Relaxed surfaces of Sr2PdSn6 (Cmce)

Miller indices refer to the conventional cell with roughly a = 9.4 Å, b = 9.2 Å, c = 25.0 Å. A slab's termination, or an adsorbate's site, needn't be the most stable one. Unless it was free, the lattice is the bulk crystal's, which may come from another functional.

A (203) slab (12 Pd, 72 Sn and 24 Sr atoms), relaxed in r2SCAN with the first 40 atoms held:
108
Lattice="8.9899 0 0 -4.4949 28.6007 0 0 0 27.3677" pbc="T T F"
Sr 1.128 9.657 11.703
Sr 5.622 9.66 11.698
Sr 1.128 19.135 11.673
Sr 5.622 19.138 11.667
Sn 1.116 1.417 12.24
Sn 1.12 5.939 12.269
Sn 5.625 5.942 12.27
Sn 0.981 15.66 12.371
Sn 5.782 15.661 12.371
Pd 1.112 25.215 12.382
Sn 5.611 1.282 12.49
Sn 3.379 12.127 12.879
Pd 3.383 16.795 12.987
Sn -1.287 26.349 12.998
Sn 3.514 26.349 12.998
Sn -1.12 7.47 13.1
Sn 3.365 7.467 13.098
Sn -1.116 11.991 13.128
Sr 3.367 3.749 13.671
Sr 7.862 3.752 13.666
Sr -1.128 22.872 13.702
Sr 3.367 22.875 13.696
Sn -1.116 14.633 14.239
Sn -1.12 19.154 14.268
Sn 3.365 19.157 14.269
Sn 3.514 0.275 14.37
Sn 7.703 0.275 14.37
Pd 3.383 9.829 14.381
Sn 3.379 14.497 14.489
Sn -3.379 25.342 14.878
Pd 1.112 1.409 14.986
Sn 0.981 10.964 14.997
Sn 5.782 10.963 14.996
Sn 1.12 20.685 15.099
Sn 5.625 20.682 15.097
Sn 1.116 25.207 15.127
Sr 1.128 7.489 15.695
Sr 5.622 7.487 15.7
Sr 1.128 16.967 15.665
Sr 5.622 16.964 15.67
Sn 5.622 8.418 7.948
Sr 1.107 12.049 7.859
Sr 5.632 12.013 7.862
Sn 1.12 8.314 8.002
Sn 0.772 16.95 8.413
Sn 5.99 16.973 8.412
Sn 5.618 2.39 8.466
Sn -1.133 14.494 8.675
Pd -3.372 27.635 8.724
Sn -0.891 28.591 8.794
Sn 3.132 28.576 8.793
Sn -1.106 9.782 9.029
Sn 3.345 9.815 8.963
Sn 3.382 14.163 9.095
Pd -1.103 18.817 9.296
Sn 1.123 4.23 9.607
Sr 3.567 6.291 9.572
Sr 7.668 6.28 9.583
Sr -1.183 25.205 9.743
Sr 3.431 25.164 9.763
Sn -1.108 21.387 9.947
Sn 3.385 16.817 10.181
Sn 3.371 21.353 10.243
Sn 3.233 2.459 10.417
Sn 7.991 2.463 10.412
Pd -1.118 12.141 10.357
Sn -1.116 16.611 10.712
Sn 1.122 27.574 10.788
Sn -3.34 22.894 10.897
Sn 1.108 22.92 10.905
Pd 5.611 3.559 11.041
Sn 1.296 13.166 11.036
Sn 5.461 13.166 11.036
Sn -3.38 27.373 11.269
Sn 1.115 27.852 16.099
Sn 1.296 13.458 16.331
Sn 5.461 13.458 16.332
Pd -3.379 23.065 16.327
Sn 1.108 3.704 16.463
Sn 5.65 3.73 16.47
Sn -3.373 27.651 16.579
Sn -1.116 10.013 16.656
Pd -1.118 14.483 17.011
Sn -0.999 24.161 16.956
Sn 3.233 24.165 16.951
Sn 3.371 5.271 17.125
Sn 3.385 9.807 17.187
Sn 7.882 5.238 17.42
Sr 7.807 1.419 17.625
Sr 3.431 1.46 17.604
Sr -1.322 20.344 17.785
Sr 3.567 20.334 17.796
Sn 1.123 22.394 17.76
Pd -1.103 7.807 18.072
Sn 3.382 12.461 18.272
Sn -1.106 16.842 18.339
Sn 3.345 16.809 18.405
Sn -1.363 26.649 18.575
Sn 3.604 26.634 18.574
Pd 1.123 27.59 18.644
Sn -1.133 12.13 18.693
Sn -3.372 24.234 18.902
Sn 0.772 9.674 18.955
Sn 5.99 9.651 18.956
Sn 5.622 18.206 19.419
Sn 1.12 18.31 19.366
Sr 1.107 14.575 19.509
Sr 5.632 14.611 19.505
